Relaxed surfaces of AsAl2Sb3Ga2 (P-4m2)

Miller indices refer to the conventional cell with roughly a = 4.2 Å, c = 12.1 Å. A slab's termination, or an adsorbate's site, needn't be the most stable one. Unless it was free, the lattice is the bulk crystal's, which may come from another functional.

A (100) slab (6 Al, 3 As, 6 Ga and 9 Sb atoms), relaxed in r2SCAN with the first 8 atoms held:
24
Lattice="4.2663 0 0 0 12.0428 0 0 0 24.9458" pbc="T T F"
Sb 2.133 2.917 11.406
Ga 0 4.47 11.406
Sb 2.133 9.126 11.406
Al 0 10.697 11.406
As 0 0 13.54
Al 2.133 1.346 13.54
Sb 0 6.021 13.54
Ga 2.133 7.573 13.54
Sb 2.133 2.703 6.845
Sb 2.133 9.026 6.865
Ga 0 4.004 7.627
Al 0 10.267 7.766
Al 2.133 1.403 9.196
Ga 2.133 7.643 9.164
Sb 0 6.059 9.256
As 0 0.062 9.367
Sb 2.133 2.986 15.679
Sb 2.133 9.135 15.666
Al 0 10.709 15.666
Ga 0 4.552 15.766
Al 2.133 0.942 17.316
Ga 2.133 7.144 17.363
As 0 11.857 17.848
Sb 0 5.836 18.12

A (114) slab (10 Al, 5 As, 10 Ga and 15 Sb atoms), relaxed in r2SCAN:
40
Lattice="6.0335 0 0 0 17.0482 0 0 0 23.0293" pbc="T T F"
Sb 3.086 6.411 6.828
Sb 3.154 2.035 6.878
Sb 3.079 10.795 7.029
As 3.031 14.781 7.314
Ga 1.844 4.211 7.597
Ga 1.839 8.572 7.672
Al 1.96 16.903 7.79
Al 1.723 12.843 7.959
Ga 4.35 6.419 9.193
Ga 4.374 2.091 9.263
Sb 5.9 4.26 9.318
Sb 5.87 8.591 9.356
Al 4.322 10.767 9.413
Al 4.411 14.761 9.36
Sb 5.901 16.971 9.366
As 5.873 12.74 9.513
Sb 2.928 6.45 11.445
Sb 2.924 2.118 11.515
Ga 1.392 4.287 11.489
Al 1.381 8.63 11.526
As 2.897 10.642 11.515
Al 1.381 12.654 11.504
Ga 1.392 16.998 11.54
Sb 2.928 14.834 11.584
As 5.873 8.544 13.516
Al 4.322 10.517 13.616
Sb 5.901 4.314 13.664
Al 4.411 6.524 13.67
Sb 5.87 12.694 13.673
Sb 5.9 17.025 13.712
Ga 4.374 2.145 13.766
Ga 4.35 14.865 13.836
Al 1.723 8.441 15.07
Al 1.96 4.381 15.24
Ga 1.844 0.025 15.432
Ga 1.839 12.713 15.357
As 3.031 6.503 15.716
Sb 3.079 10.489 16
Sb 3.154 2.201 16.151
Sb 3.086 14.874 16.201

A (001) slab (4 Al, 2 As, 4 Ga and 6 Sb atoms), relaxed in r2SCAN with the first 6 atoms held:
16
Lattice="6.0335 0 0 0 6.0335 0 0 0 26.3228" pbc="T T F"
Sb 3.017 0 11.796
Sb 0 3.017 11.796
Al 4.525 1.508 13.367
Al 1.508 4.525 13.367
As 0 0 14.713
As 3.017 3.017 14.713
Ga 4.525 1.508 8.461
Sb 2.763 3.27 8.565
Sb 0.253 5.78 8.565
Ga 1.508 1.508 10.218
Ga 4.525 4.525 10.218
Al 1.508 1.508 16.075
Al 4.525 4.525 16.075
Sb 3.266 0.249 17.738
Sb 5.784 2.768 17.738
Ga 1.508 4.525 17.803

A (113) slab (20 Al, 10 As, 20 Ga and 30 Sb atoms), relaxed in r2SCAN:
80
Lattice="6.0335 0 0 0 30.1288 0 0 0 26.3383" pbc="T T F"
Sb 3.237 11.097 7.468
Sb 6.028 26.187 7.608
As 5.371 0.394 7.666
Sb 3.327 6.703 7.787
Sb 0.002 21.73 7.936
Al 4.608 28.295 8.335
Ga 2.008 8.975 8.385
Al 2.273 13.359 8.532
Sb 5.911 17.221 8.532
Ga 4.798 23.996 8.512
Ga 2.216 4.514 8.75
Sb 3.318 1.937 8.864
Ga 4.764 19.58 8.917
Al 4.311 15.104 9.264
Al 1.282 0.199 9.353
As 0.024 13.292 9.693
Al 4.516 11.317 9.818
As 2.732 28.316 9.876
Al 1.257 26.314 9.973
Ga 4.618 6.9 10.133
Sb 0.009 9.124 10.084
Sb 2.828 24.187 10.233
Ga 1.3 21.994 10.266
Sb 0.116 4.67 10.473
Sb 2.755 19.796 10.598
Ga 1.182 17.608 10.864
Ga 4.581 2.584 11.101
Sb 2.876 15.625 11.442
Sb 0.001 0.492 11.626
Al 1.396 13.46 11.771
Al 4.428 28.484 11.809
As 2.966 11.456 11.901
As 5.924 26.486 12.073
Sb 3.056 7.281 12.302
Al 1.474 9.474 12.276
Al 4.383 24.507 12.397
Sb 5.857 22.307 12.456
Ga 1.565 5.152 12.646
Ga 4.322 20.127 12.742
Sb 3.014 3.001 13.169
Sb 5.905 18.066 13.169
Ga 4.322 16.005 13.596
Ga 1.565 0.85 13.693
Al 4.383 11.624 13.941
Sb 5.857 13.824 13.882
Sb 3.056 28.85 14.036
Al 1.474 26.658 14.062
As 5.924 9.646 14.265
As 2.966 24.676 14.438
Al 4.428 7.647 14.53
Al 1.396 22.671 14.568
Sb 0.001 5.51 14.712
Sb 2.876 20.506 14.897
Ga 4.581 3.419 15.237
Ga 1.182 18.523 15.474
Sb 2.755 16.335 15.74
Sb 0.116 1.333 15.865
Sb 2.828 11.944 16.105
Ga 1.3 14.137 16.073
Ga 4.618 29.232 16.205
Sb 0.009 27.007 16.255
Al 1.257 9.817 16.365
As 2.732 7.815 16.462
Al 4.516 24.814 16.521
As 0.024 22.839 16.645
Al 1.282 5.804 16.985
Al 4.311 21.028 17.074
Ga 4.764 16.551 17.422
Sb 3.318 4.066 17.475
Ga 2.216 1.488 17.588
Ga 4.798 12.135 17.826
Sb 5.911 18.91 17.806
Al 2.273 22.773 17.806
Al 4.608 7.836 18.003
Ga 2.008 27.156 17.953
Sb 0.002 14.401 18.402
Sb 3.327 29.428 18.551
As 5.371 5.609 18.672
Sb 6.028 9.944 18.73
Sb 3.237 25.034 18.87
